Relaxed structures: CsKCdPb

In CsKCdPb, one Pb atom in 8 was replaced by Ga, As or In. All runs used one cell of 32 atoms, in which the atoms and the lattice relaxed.

CsKCdPb (Ama2), relaxed in PBEsol:
{"group": "Ama2", "cell": {"a": 6.702, "b": 8.789, "c": 11.369}, "sites": [["Cd", "4a", 0, 0, 0.3183], ["Cs", "4b", 0.25, 0.3526, 0.4979], ["K", "4b", 0.25, 0.3555, 0.1561], ["Pb", "4b", 0.25, 0.2406, 0.8374]]}

CsKCdPb (Ama2), relaxed in r2SCAN+rVV10:
{"group": "Ama2", "cell": {"a": 6.722, "b": 8.806, "c": 11.402}, "sites": [["Cd", "4a", 0, 0, 0.3179], ["Cs", "4b", 0.25, 0.3536, 0.4974], ["K", "4b", 0.25, 0.3568, 0.1578], ["Pb", "4b", 0.25, 0.2416, 0.8365]]}

CsKCdPb (Ama2), relaxed in HISS:
{"group": "Ama2", "cell": {"a": 6.851, "b": 8.96, "c": 11.608}, "sites": [["Cd", "4a", 0, 0, 0.3216], ["Cs", "4b", 0.25, 0.3555, 0.4963], ["K", "4b", 0.25, 0.3573, 0.1558], ["Pb", "4b", 0.25, 0.2481, 0.8359]]}

CsKCdPb (Ama2), relaxed in HSE06:
{"group": "Ama2", "cell": {"a": 6.891, "b": 8.956, "c": 11.614}, "sites": [["Cd", "4a", 0, 0, 0.321], ["Cs", "4b", 0.25, 0.3528, 0.4972], ["K", "4b", 0.25, 0.3563, 0.1549], ["Pb", "4b", 0.25, 0.2457, 0.8365]]}

Ga substituting for Pb in CsKCdPb (Ama2), 1 in 8, spin-polarized, relaxed in r2SCAN:
32
Lattice="-6.8243 8.8589 0.0348 6.8243 8.8589 0.0348 0 -0.0458 -11.4704" pbc="T T T"
Cs -5.118 7.532 -11.384
K 1.706 3.074 -9.626
K -1.7 5.665 -9.61
K 1.706 11.978 -9.632
K -1.712 14.524 -9.575
Cd 0.01 8.81 -7.783
Cd 3.402 8.81 -7.783
Ga -5.118 6.675 -7.717
Cd -6.774 8.766 -7.654
Cd -3.462 8.766 -7.654
Pb -1.7 2.197 -7.618
Pb 1.706 6.527 -7.596
Pb -1.712 11.056 -7.584
Cs 1.706 3.071 -5.78
Cs -1.726 5.706 -5.764
Cs 1.706 12.045 -5.779
Cs -1.686 14.565 -5.729
K -5.118 7.642 -3.934
K 1.706 7.565 -3.941
K -1.677 10.12 -3.891
K 5.089 10.12 -3.891
Cd -0.029 4.434 -2.065
Cd -3.384 13.293 -2.031
Cd 0.031 13.288 -2.038
Cd 3.381 13.288 -2.038
Pb 1.706 10.994 -1.867
Pb -1.748 6.7 -1.843
Pb 5.16 6.7 -1.843
Pb -5.118 11.046 -1.819
Cs 1.706 7.523 -0.029
Cs -1.7 10.167 0.012
Cs 5.112 10.167 0.012

Ga substituting for Pb in CsKCdPb (Ama2), 1 in 8, spin-polarized, relaxed in PBEsol:
32
Lattice="-6.6873 8.763 0.028 6.6873 8.763 0.028 0 -0.0373 -11.298" pbc="T T T"
Cs -5.015 7.453 -11.212
K 1.672 3.041 -9.502
K -1.667 5.606 -9.489
K 1.672 11.861 -9.506
K -1.676 14.369 -9.461
Cd 0.007 8.723 -7.674
Cd 3.337 8.723 -7.674
Ga -5.015 6.59 -7.601
Pb -1.673 2.228 -7.5
Pb 1.672 6.43 -7.476
Cd -3.384 8.682 -7.545
Pb -1.67 10.991 -7.472
Cd 0.04 17.445 -7.517
Cs 1.672 3.044 -5.684
Cs -1.693 5.661 -5.675
Cs 1.672 11.916 -5.678
Cs -1.65 14.424 -5.648
K 1.672 7.479 -3.893
K -5.015 7.551 -3.899
K -1.65 10.01 -3.86
K 4.994 10.01 -3.86
Cd -0.027 4.381 -2.041
Cd -3.317 13.144 -2.013
Cd 0.026 13.14 -2.022
Cd 3.318 13.14 -2.022
Pb -1.709 6.661 -1.814
Pb 5.052 6.661 -1.814
Pb 1.672 10.838 -1.832
Pb -5.015 10.883 -1.793
Cs 1.672 7.44 -0.016
Cs -1.664 10.055 0.017
Cs 5.008 10.055 0.017

Ga substituting for Pb in CsKCdPb (Ama2), 1 in 8, spin-polarized, relaxed in HISS:
32
Lattice="-6.8431 8.9359 0.0373 6.8431 8.9359 0.0373 0 -0.0493 -11.5372" pbc="T T T"
Cs -5.132 7.605 -11.445
K 1.711 3.114 -9.695
K -1.685 5.686 -9.683
K 1.711 12.089 -9.699
K -1.737 14.622 -9.646
Ga -5.132 6.754 -7.773
Cd 0.007 8.883 -7.794
Cd 3.415 8.883 -7.794
Pb 1.711 6.613 -7.654
Cd -6.796 8.856 -7.697
Cd -3.468 8.856 -7.697
Pb -1.711 11.123 -7.624
Pb 5.133 11.123 -7.624
Cs 1.711 3.122 -5.82
Cs -1.732 5.735 -5.804
Cs 1.711 12.147 -5.817
Cs -1.69 14.671 -5.766
K 1.711 7.637 -3.985
K -5.132 7.731 -3.935
K -1.675 10.195 -3.925
K 5.097 10.195 -3.925
Cd -0.027 4.475 -2.041
Cd -3.394 13.41 -2.004
Cd 0.028 13.402 -2.016
Cd 3.394 13.402 -2.016
Pb 1.711 2.239 -1.867
Pb -1.753 6.728 -1.863
Pb 1.711 11.124 -1.88
Pb -1.669 15.664 -1.826
Cs 1.711 7.618 -0.036
Cs -1.705 10.232 0.012
Cs 5.126 10.232 0.012

Ga substituting for Pb in CsKCdPb (Ama2), 1 in 8, spin-polarized, relaxed in HSE06:
32
Lattice="-6.8776 8.9402 0.0349 6.8776 8.9402 0.0349 0 -0.0461 -11.5435" pbc="T T T"
Cs -5.158 7.594 -11.451
K 1.719 3.105 -9.713
K -1.698 5.703 -9.703
K 1.719 12.085 -9.714
K -1.741 14.643 -9.668
Ga -5.158 6.744 -7.778
Cd 0.006 8.89 -7.805
Cd 3.433 8.89 -7.805
Pb -1.721 2.213 -7.66
Pb 1.719 6.599 -7.652
Cd -6.832 8.864 -7.705
Cd -3.485 8.864 -7.705
Pb -1.718 11.153 -7.625
Cs 1.719 3.107 -5.812
Cs -1.739 5.76 -5.8
Cs 1.719 12.138 -5.809
Cs -1.699 14.7 -5.765
K 1.719 7.634 -3.997
K -5.158 7.721 -3.962
K -1.686 10.211 -3.942
K 5.125 10.211 -3.942
Cd -0.027 4.476 -2.048
Cd -3.411 13.416 -2.013
Cd 0.029 13.408 -2.024
Cd 3.41 13.408 -2.024
Pb -1.763 6.75 -1.862
Pb 1.719 11.108 -1.876
Pb -5.158 11.16 -1.828
Pb -1.676 15.69 -1.827
Cs 1.719 7.6 -0.025
Cs -1.712 10.257 0.02
Cs 5.151 10.257 0.02

As substituting for Pb in CsKCdPb (Ama2), 1 in 8, relaxed in r2SCAN:
32
Lattice="-6.6782 8.9515 0.0259 6.6782 8.9515 0.0259 0 -0.0345 -11.4623" pbc="T T T"
Cs -5.009 7.635 -11.334
K -1.645 5.742 -9.669
K 1.67 12.025 -9.684
K 1.67 3.167 -9.6
K -1.694 14.694 -9.643
Cd 0.024 8.874 -7.786
Cd 3.315 8.874 -7.786
Pb 1.67 6.551 -7.674
Cd -6.593 8.887 -7.697
Cd -3.425 8.887 -7.697
Pb -1.622 2.181 -7.57
As -5.009 6.761 -7.585
Pb -1.717 11.132 -7.544
Cs -1.756 5.773 -5.796
Cs 1.67 12.194 -5.795
Cs -1.583 14.724 -5.77
Cs 1.67 3.232 -5.672
K -5.009 7.683 -3.959
K 1.67 7.665 -3.996
K -1.651 10.245 -3.844
K 4.99 10.245 -3.844
Cd -0.04 4.484 -2.038
Cd -3.299 13.436 -2.012
Cd 0.028 13.436 -2.045
Cd 3.311 13.436 -2.045
Pb -1.717 6.795 -1.906
Pb 5.056 6.795 -1.906
Pb 1.67 11.111 -1.907
Pb -5.009 11.162 -1.789
Cs 1.67 7.639 -0.075
Cs -1.669 10.241 0.013
Cs 5.008 10.241 0.013

As substituting for Pb in CsKCdPb (Ama2), 1 in 8, relaxed in PBEsol:
32
Lattice="-6.5614 8.843 0.0174 6.5614 8.843 0.0174 0 -0.0237 -11.2895" pbc="T T T"
Cs -4.921 7.547 -11.172
K -1.616 5.675 -9.55
K 1.64 11.917 -9.562
K 1.64 3.128 -9.485
K -1.665 14.518 -9.533
Cd 0.016 8.774 -7.672
Cd 3.265 8.774 -7.672
Cd -6.497 8.777 -7.593
Cd -3.345 8.777 -7.593
Pb -1.594 2.202 -7.462
Pb 1.64 6.453 -7.54
As -4.921 6.67 -7.466
Pb -1.687 11.045 -7.445
Cs -1.722 5.705 -5.697
Cs 1.64 12.045 -5.7
Cs -1.559 14.548 -5.68
Cs 1.64 3.188 -5.58
K -4.921 7.578 -3.908
K 1.64 7.564 -3.936
K -1.623 10.132 -3.816
K 4.903 10.132 -3.816
Cd -0.033 4.429 -2.018
Cd -3.247 13.272 -2.001
Cd 0.025 13.276 -2.03
Cd 3.256 13.276 -2.03
Pb -1.68 6.748 -1.872
Pb 4.96 6.748 -1.872
Pb 1.64 10.946 -1.877
Pb -4.921 10.985 -1.777
Cs 1.64 7.557 -0.056
Cs -1.639 10.125 0.004
Cs 4.919 10.125 0.004

As substituting for Pb in CsKCdPb (Ama2), 1 in 8, relaxed in HSE06:
32
Lattice="-6.7534 9.014 0.0509 6.7534 9.014 0.0509 0 -0.0665 -11.5401" pbc="T T T"
Cs -5.065 7.623 -11.359
K -1.601 5.715 -9.754
K 1.688 12.026 -9.776
K 1.688 3.152 -9.693
K -1.775 14.729 -9.703
Cd 0.002 8.923 -7.792
Cd 3.375 8.923 -7.792
Pb 1.688 6.615 -7.695
Cd -6.707 8.951 -7.702
Cd -3.423 8.951 -7.702
Pb -1.651 2.201 -7.637
Pb -1.725 11.215 -7.586
As -5.065 6.894 -7.541
Cs -1.775 5.804 -5.797
Cs 1.688 12.263 -5.813
Cs 1.688 3.233 -5.709
Cs -1.601 14.818 -5.746
K 1.688 7.705 -4.018
K -5.065 7.722 -3.937
K -1.66 10.305 -3.879
K 5.037 10.305 -3.879
Cd -0.034 4.506 -2.023
Cd -3.343 13.52 -1.972
Cd 0.028 13.515 -1.999
Cd 3.349 13.515 -1.999
Pb -1.738 6.815 -1.886
Pb 5.115 6.815 -1.886
Pb 1.688 11.185 -1.913
Pb -5.065 11.238 -1.782
Cs 1.688 7.69 -0.059
Cs -1.697 10.305 0.028
Cs 5.073 10.305 0.028

In substituting for Pb in CsKCdPb (Ama2), 1 in 8, spin-polarized, relaxed in r2SCAN:
32
Lattice="-6.8405 8.9046 0.0303 6.8405 8.9046 0.0303 0 -0.04 -11.5076" pbc="T T T"
K 1.71 3.093 -9.682
K -1.699 5.688 -9.653
K 1.71 12.045 -9.655
K -1.721 14.593 -9.622
In -5.13 6.652 -7.758
Cd 0.005 8.871 -7.811
Cd 3.416 8.871 -7.811
Pb -1.742 2.258 -7.653
Cd -3.39 8.871 -7.684
Cd 6.81 8.871 -7.684
Pb 1.71 6.592 -7.611
Pb -1.678 11.162 -7.623
Cs 1.71 3.088 -5.823
Cs -1.691 5.726 -5.764
Cs 1.71 12.041 -5.761
Cs -1.729 14.631 -5.734
K -5.13 7.662 -3.954
K 1.71 7.605 -3.937
K -1.697 10.176 -3.913
K 5.117 10.176 -3.913
Cd -0.017 4.455 -2.073
Cd -3.404 13.359 -2.043
Cd 0.021 13.351 -2.043
Cd 3.399 13.351 -2.043
Pb -5.13 11.1 -1.851
Pb 1.71 11.063 -1.851
Pb -1.737 6.72 -1.847
Pb 5.157 6.72 -1.847
Cs -5.13 7.618 0.009
Cs 1.71 7.57 -0.021
Cs -1.702 10.211 0.005
Cs 5.122 10.211 0.005

In substituting for Pb in CsKCdPb (Ama2), 1 in 8, spin-polarized, relaxed in PBEsol:
32
Lattice="-6.6979 8.812 0.0357 6.6979 8.812 0.0357 0 -0.0471 -11.3346" pbc="T T T"
K 1.674 3.052 -9.554
K -1.662 5.627 -9.52
K 1.674 11.913 -9.52
K -1.687 14.439 -9.485
Cd 0.002 8.776 -7.689
Cd 3.347 8.776 -7.689
Cd -3.317 8.772 -7.557
Cd 6.666 8.772 -7.557
In 1.674 15.361 -7.602
Pb -1.71 2.272 -7.527
Pb 1.674 6.485 -7.487
Pb -1.639 11.084 -7.491
Cs 1.674 3.051 -5.724
Cs -1.657 5.666 -5.664
Cs 1.674 11.911 -5.65
Cs -1.692 14.478 -5.629
K 1.674 7.521 -3.888
K -5.023 7.575 -3.917
K -1.669 10.071 -3.86
K 5.017 10.071 -3.86
Cd -0.012 4.405 -2.04
Cd -3.337 13.217 -2.005
Cd 0.016 13.21 -2.009
Cd 3.333 13.21 -2.009
Pb -1.696 6.683 -1.809
Pb 5.045 6.683 -1.809
Pb -5.023 10.941 -1.811
Pb 1.674 10.913 -1.806
Cs -5.023 7.532 0.014
Cs 1.674 7.494 -0.005
Cs -1.668 10.098 0.028
Cs 5.017 10.098 0.028

In substituting for Pb in CsKCdPb (Ama2), 1 in 8, spin-polarized, relaxed in r2SCAN+rVV10:
32
Lattice="-6.7228 8.8385 0.0315 6.7228 8.8385 0.0315 0 -0.0418 -11.3649" pbc="T T T"
K 1.681 3.077 -9.556
K -1.665 5.636 -9.532
K 1.681 11.958 -9.533
K -1.697 14.474 -9.5
Cd 0.003 8.802 -7.718
Cd 3.359 8.802 -7.718
Pb -1.713 2.263 -7.564
Cd -3.329 8.8 -7.594
Cd 6.691 8.8 -7.594
In 1.681 15.411 -7.631
Pb 1.681 6.516 -7.518
Pb -1.649 11.101 -7.533
Cs 1.681 3.071 -5.747
Cs -1.664 5.666 -5.687
Cs 1.681 11.964 -5.683
Cs -1.697 14.505 -5.655
K -5.042 7.608 -3.9
K 1.681 7.555 -3.881
K -1.667 10.096 -3.857
K 5.029 10.096 -3.857
Cd -0.016 4.424 -2.052
Cd -3.346 13.262 -2.021
Cd 0.02 13.256 -2.019
Cd 3.342 13.256 -2.019
Pb -1.706 6.698 -1.827
Pb 5.068 6.698 -1.827
Pb -5.042 10.995 -1.831
Pb 1.681 10.96 -1.831
Cs 1.681 7.532 -0.012
Cs -5.042 7.581 0.026
Cs -1.673 10.123 0.011
Cs 5.035 10.123 0.011

In substituting for Pb in CsKCdPb (Ama2), 1 in 8, spin-polarized, relaxed in HISS:
32
Lattice="-6.8591 8.9862 0.0351 6.8591 8.9862 0.0351 0 -0.0464 -11.5715" pbc="T T T"
K 1.715 3.134 -9.748
K -1.695 5.717 -9.723
K 1.715 12.161 -9.709
K -1.735 14.703 -9.688
In -5.144 6.731 -7.819
Cd 0.008 8.942 -7.814
Cd 3.421 8.942 -7.814
Pb 1.715 6.671 -7.67
Cd -3.406 8.96 -7.724
Cd 6.836 8.96 -7.724
Pb -1.676 11.221 -7.649
Pb 5.106 11.221 -7.649
Cs 1.715 3.132 -5.855
Cs -1.699 5.75 -5.806
Cs 1.715 12.164 -5.794
Cs -1.73 14.736 -5.771
K 1.715 7.676 -3.983
K -5.144 7.759 -3.972
K -1.688 10.258 -3.936
K 5.117 10.258 -3.936
Cd -0.018 4.498 -2.049
Cd -3.412 13.484 -2.014
Cd 0.02 13.476 -2.015
Cd 3.409 13.476 -2.015
Pb 1.715 2.253 -1.89
Pb -1.744 6.753 -1.869
Pb 1.715 11.202 -1.857
Pb -1.686 15.739 -1.834
Cs -5.144 7.704 0.006
Cs 1.715 7.669 -0.029
Cs -1.705 10.283 0.012
Cs 5.135 10.283 0.012

In substituting for Pb in CsKCdPb (Ama2), 1 in 8, spin-polarized, relaxed in HSE06:
32
Lattice="-6.8942 8.9855 0.0296 6.8942 8.9855 0.0296 0 -0.0392 -11.5781" pbc="T T T"
K 1.724 3.133 -9.766
K -1.708 5.736 -9.744
K 1.724 12.158 -9.73
K -1.739 14.721 -9.714
In -5.171 6.715 -7.827
Cd 0.007 8.946 -7.828
Cd 3.44 8.946 -7.828
Pb 1.724 6.654 -7.668
Cd -3.424 8.963 -7.737
Cd 6.871 8.963 -7.737
Pb -1.683 11.246 -7.655
Pb 5.131 11.246 -7.655
Cs 1.724 3.12 -5.848
Cs -1.708 5.777 -5.804
Cs 1.724 12.145 -5.792
Cs -1.739 14.763 -5.774
K -5.171 7.745 -3.999
K 1.724 7.671 -3.996
K -1.702 10.269 -3.958
K 5.149 10.269 -3.958
Cd -0.017 4.497 -2.058
Cd -3.43 13.483 -2.028
Cd 0.02 13.473 -2.029
Cd 3.427 13.473 -2.029
Pb -1.753 6.772 -1.87
Pb 5.2 6.772 -1.87
Pb -5.171 11.216 -1.857
Pb 1.724 11.179 -1.858
Cs 1.724 7.647 -0.018
Cs -5.171 7.684 0.006
Cs -1.714 10.303 0.016
Cs 5.161 10.303 0.016
